Relaxed structures: Fm-3m NbN(100) on Pbcn MgTe2O5(110)

8 cells of NbN(100) on 1 of MgTe2O5(110), with [011] along [001]; the film is strained by +2.9% and −4.6% in the plane and +0.6% along its normal. The learned potential PET-MAD placed the film on the substrate, for up to three pairs of terminations. DFT then relaxed up to 6 Å on each side of the interface, with the rest of the substrate held and the rest of the film rigid, and the same atoms of each slab alone.

The interface (16 Mg, 48 N, 48 Nb, 80 O and 32 Te atoms), relaxed in r2SCAN+rVV10:
224
Lattice="5.9394 0 0 0 12.8125 0 0 0 50.4" pbc="T T F"
O 5.033 2.162 6.702
O 4.38 5.747 6.666
O 3.872 8.57 6.702
O 4.528 12.153 6.668
Mg 4.424 3.891 7.266
Mg 4.486 10.297 7.267
Te 5.604 0.608 7.505
Te 3.306 7.014 7.507
O 2.667 3.514 8.069
O 0.304 9.923 8.07
O 5.152 4.279 9.088
O 3.75 10.682 9.086
O 4.622 0.672 9.209
O 4.297 7.09 9.207
Te 0.034 5.898 9.555
Te 2.935 12.303 9.554
Te 2.901 3.342 9.886
Te 0.069 9.751 9.887
O 1.518 1.948 10.108
O 1.449 8.354 10.111
O 1.851 4.83 10.394
O 1.12 11.24 10.392
Te 0.036 2.204 11.431
O 5.618 5.855 11.388
Te 2.933 8.611 11.431
O 3.293 12.257 11.387
O 2.661 6.961 12.25
O 0.307 0.555 12.251
Mg 1.485 5.295 12.371
Mg 1.485 11.702 12.371
O 1.09 3.225 12.625
O 1.88 9.631 12.625
O 4.059 1.948 12.79
O 4.85 8.354 12.79
Mg 4.455 6.284 13.044
Mg 4.455 12.69 13.044
O 3.265 4.608 13.203
O 5.644 11.014 13.203
Te 3.004 2.942 13.972
O 0.295 5.761 13.989
Te 5.905 9.349 13.972
O 2.674 12.167 13.989
O 4.85 0.397 15.065
O 4.059 6.804 15.065
O 4.455 3.219 15.322
O 4.455 9.625 15.322
Te 5.905 1.86 15.558
Te 3.004 8.267 15.558
Te 0.035 5.653 15.82
Te 2.935 12.06 15.82
O 1.485 4.295 16.056
O 1.485 10.701 16.056
O 1.88 0.71 16.314
O 1.09 7.117 16.314
O 5.644 1.753 17.39
Te 2.935 4.572 17.407
O 3.265 8.159 17.39
Te 0.035 10.978 17.407
O 2.674 2.906 18.176
O 0.295 9.312 18.176
Mg 1.485 1.23 18.334
Mg 1.485 7.636 18.334
O 1.88 5.566 18.588
O 1.09 11.972 18.588
O 4.85 4.289 18.753
O 4.059 10.695 18.753
Mg 4.455 2.218 19.008
Mg 4.455 8.625 19.008
O 3.265 0.542 19.166
O 5.644 6.949 19.166
Te 5.905 5.283 19.935
Te 3.004 11.69 19.935
O 0.295 1.695 19.952
O 2.674 8.102 19.952
O 4.059 2.738 21.028
O 4.85 9.145 21.028
O 4.455 5.56 21.286
O 4.455 11.966 21.286
Te 3.004 4.202 21.522
Te 5.905 10.608 21.522
Te 0.035 1.588 21.783
Te 2.935 7.994 21.783
O 1.485 0.23 22.019
O 1.485 6.636 22.019
O 1.09 3.051 22.277
O 1.88 9.457 22.277
Te 2.935 0.506 23.37
O 3.265 4.094 23.353
Te 0.035 6.913 23.37
O 5.644 10.5 23.353
O 0.295 5.247 24.139
O 2.674 11.653 24.139
Mg 1.485 3.571 24.297
Mg 1.485 9.977 24.297
O 1.88 1.501 24.551
O 1.09 7.907 24.551
O 4.85 0.224 24.716
O 4.059 6.63 24.716
Mg 4.47 4.569 24.974
Mg 4.439 10.973 24.951
O 5.652 2.883 25.148
O 3.266 9.285 25.169
Te 5.898 1.215 25.915
O 2.737 4.016 25.9
Te 2.981 7.6 25.907
O 0.299 10.467 25.914
O 4.909 5.077 26.976
O 4.119 11.425 27.129
O 4.437 1.535 27.27
O 4.382 7.836 27.34
Te 5.899 6.534 27.547
Te 2.904 0.373 27.552
Te 3 3.802 27.726
Te 5.709 10.46 27.691
O 1.867 2.205 27.763
O 1.752 8.908 28.1
O 1.802 5.205 28.188
O 0.685 11.947 28.314
O 3.043 0.22 29.392
O 5.644 6.386 29.405
Te 2.988 8.968 29.457
Te 0.094 2.973 29.966
Mg 1.449 5.736 30.084
Mg 1.366 12.248 30.09
O 2.401 7.428 30.441
O 1.867 3.744 30.476
O 2.102 10.328 30.479
O 0.188 1.121 30.553
N 3.958 5.618 32.319
N 1.008 12.024 32.315
N 3.998 12.024 32.3
N 3.917 2.342 32.436
N 0.966 5.647 32.373
N 3.976 8.873 32.37
Nb 2.451 4.008 32.549
Nb 5.452 0.789 32.568
Nb 5.298 3.95 32.606
Nb 5.376 7.219 32.635
Nb 2.543 7.272 32.575
N 0.978 8.825 32.611
Nb 2.508 10.444 32.585
Nb 2.535 0.778 32.69
Nb 5.419 10.445 32.681
N 0.988 2.418 32.759
Nb 1.152 5.61 34.595
Nb 3.82 5.615 34.621
Nb 4.082 8.816 34.648
Nb 1.123 12.021 34.635
Nb 3.822 12.042 34.621
N 5.437 0.684 34.717
Nb 4.079 2.438 34.67
N 2.459 3.879 34.743
N 5.446 7.065 34.708
N 2.473 7.36 34.749
N 5.444 10.569 34.741
N 2.466 0.958 34.766
Nb 0.82 2.427 34.848
N 5.457 4.18 34.774
Nb 0.833 8.808 34.784
N 2.466 10.287 34.766
Nb 5.573 0.837 36.916
N 3.926 2.315 36.906
N 0.975 5.496 36.861
N 3.954 5.797 36.862
Nb 2.317 7.227 36.94
Nb 5.585 7.229 36.937
N 3.945 8.7 36.897
N 0.974 11.907 36.858
N 3.945 12.187 36.864
Nb 2.306 0.824 36.974
N 0.987 2.604 37.003
Nb 2.615 4.073 36.965
Nb 5.277 4.066 36.979
N 0.99 8.995 36.971
Nb 2.624 10.449 36.97
Nb 5.283 10.454 36.98
N 2.464 0.838 39.117
N 5.434 0.838 39.117
Nb 0.98 2.439 39.117
Nb 3.949 2.439 39.117
N 2.464 4.041 39.117
N 5.434 4.041 39.117
Nb 0.98 5.643 39.117
Nb 3.949 5.643 39.117
N 2.464 7.244 39.117
N 5.434 7.244 39.117
Nb 0.98 8.846 39.117
Nb 3.949 8.846 39.117
N 2.464 10.447 39.117
N 5.434 10.447 39.117
Nb 0.98 12.049 39.117
Nb 3.949 12.049 39.117
N 0.981 2.441 41.287
N 3.951 2.441 41.287
N 0.981 5.644 41.287
N 3.951 5.644 41.287
N 0.981 8.847 41.287
N 3.951 8.847 41.287
N 0.981 12.05 41.287
N 3.951 12.05 41.287
Nb 2.465 0.84 41.485
Nb 5.435 0.84 41.485
Nb 2.465 4.043 41.485
Nb 5.435 4.043 41.485
Nb 2.465 7.246 41.485
Nb 5.435 7.246 41.485
Nb 2.465 10.45 41.485
Nb 5.435 10.45 41.485
Nb 0.987 2.438 43.416
Nb 3.957 2.438 43.416
Nb 0.987 5.641 43.416
Nb 3.957 5.641 43.416
Nb 0.987 8.844 43.416
Nb 3.957 8.844 43.416
Nb 0.987 12.047 43.416
Nb 3.957 12.047 43.416
N 2.472 0.837 43.687
N 5.442 0.837 43.687
N 2.472 4.04 43.687
N 5.442 4.04 43.687
N 2.472 7.243 43.687
N 5.442 7.243 43.687
N 2.472 10.447 43.687
N 5.442 10.447 43.687

The strained slab of Fm-3m NbN(100) alone (48 N and 48 Nb atoms), relaxed in r2SCAN+rVV10:
96
Lattice="5.9394 0 0 0 12.8125 0 0 0 25.6" pbc="T T F"
N 3.983 2.268 7.137
N 1.013 5.472 7.136
N 4.005 5.487 7.149
N 1.035 8.69 7.149
N 3.983 8.675 7.136
N 1.013 11.878 7.136
N 4.005 11.893 7.149
N 1.035 2.283 7.15
Nb 2.498 0.662 7.462
Nb 5.483 0.695 7.467
Nb 2.514 3.898 7.467
Nb 5.468 3.866 7.462
Nb 2.498 7.069 7.462
Nb 5.484 7.101 7.467
Nb 2.514 10.304 7.467
Nb 5.468 10.272 7.462
N 5.478 0.488 9.531
N 2.51 0.778 9.536
Nb 0.888 2.24 9.477
Nb 4.135 2.228 9.463
N 2.508 3.691 9.531
N 5.479 3.981 9.536
Nb 1.166 5.431 9.462
Nb 3.858 5.443 9.476
N 5.478 6.895 9.531
N 2.51 7.184 9.535
Nb 0.888 8.646 9.476
Nb 4.135 8.634 9.463
N 2.508 10.098 9.531
N 5.479 10.387 9.535
Nb 1.166 11.838 9.462
Nb 3.858 11.849 9.476
N 3.977 2.175 11.674
N 0.993 2.455 11.669
N 1.007 5.379 11.673
N 3.962 5.658 11.668
N 3.977 8.581 11.673
N 0.993 8.861 11.668
N 1.007 11.785 11.673
N 3.962 12.064 11.668
Nb 2.337 0.727 11.773
Nb 5.601 0.708 11.751
Nb 2.631 3.911 11.752
Nb 5.307 3.931 11.773
Nb 2.337 7.134 11.773
Nb 5.601 7.114 11.751
Nb 2.631 10.317 11.752
Nb 5.307 10.337 11.773
N 2.505 0.57 13.897
N 5.475 0.57 13.897
Nb 1.02 2.171 13.897
Nb 3.99 2.171 13.897
N 2.505 3.773 13.897
N 5.475 3.773 13.897
Nb 1.02 5.374 13.897
Nb 3.99 5.374 13.897
N 2.505 6.976 13.897
N 5.475 6.976 13.897
Nb 1.02 8.577 13.897
Nb 3.99 8.577 13.897
N 2.505 10.179 13.897
N 5.475 10.179 13.897
Nb 1.02 11.78 13.897
Nb 3.99 11.78 13.897
N 1.022 2.173 16.067
N 3.991 2.173 16.067
N 1.022 5.376 16.067
N 3.991 5.376 16.067
N 1.022 8.579 16.067
N 3.991 8.579 16.067
N 1.022 11.782 16.067
N 3.991 11.782 16.067
Nb 2.506 0.572 16.265
Nb 5.476 0.572 16.265
Nb 2.506 3.775 16.265
Nb 5.476 3.775 16.265
Nb 2.506 6.978 16.265
Nb 5.476 6.978 16.265
Nb 2.506 10.181 16.265
Nb 5.476 10.181 16.265
Nb 1.028 2.17 18.196
Nb 3.998 2.17 18.196
Nb 1.028 5.373 18.196
Nb 3.998 5.373 18.196
Nb 1.028 8.576 18.196
Nb 3.998 8.576 18.196
Nb 1.028 11.779 18.196
Nb 3.998 11.779 18.196
N 2.513 0.569 18.467
N 5.483 0.569 18.467
N 2.513 3.772 18.467
N 5.483 3.772 18.467
N 2.513 6.975 18.467
N 5.483 6.975 18.467
N 2.513 10.178 18.467
N 5.483 10.178 18.467
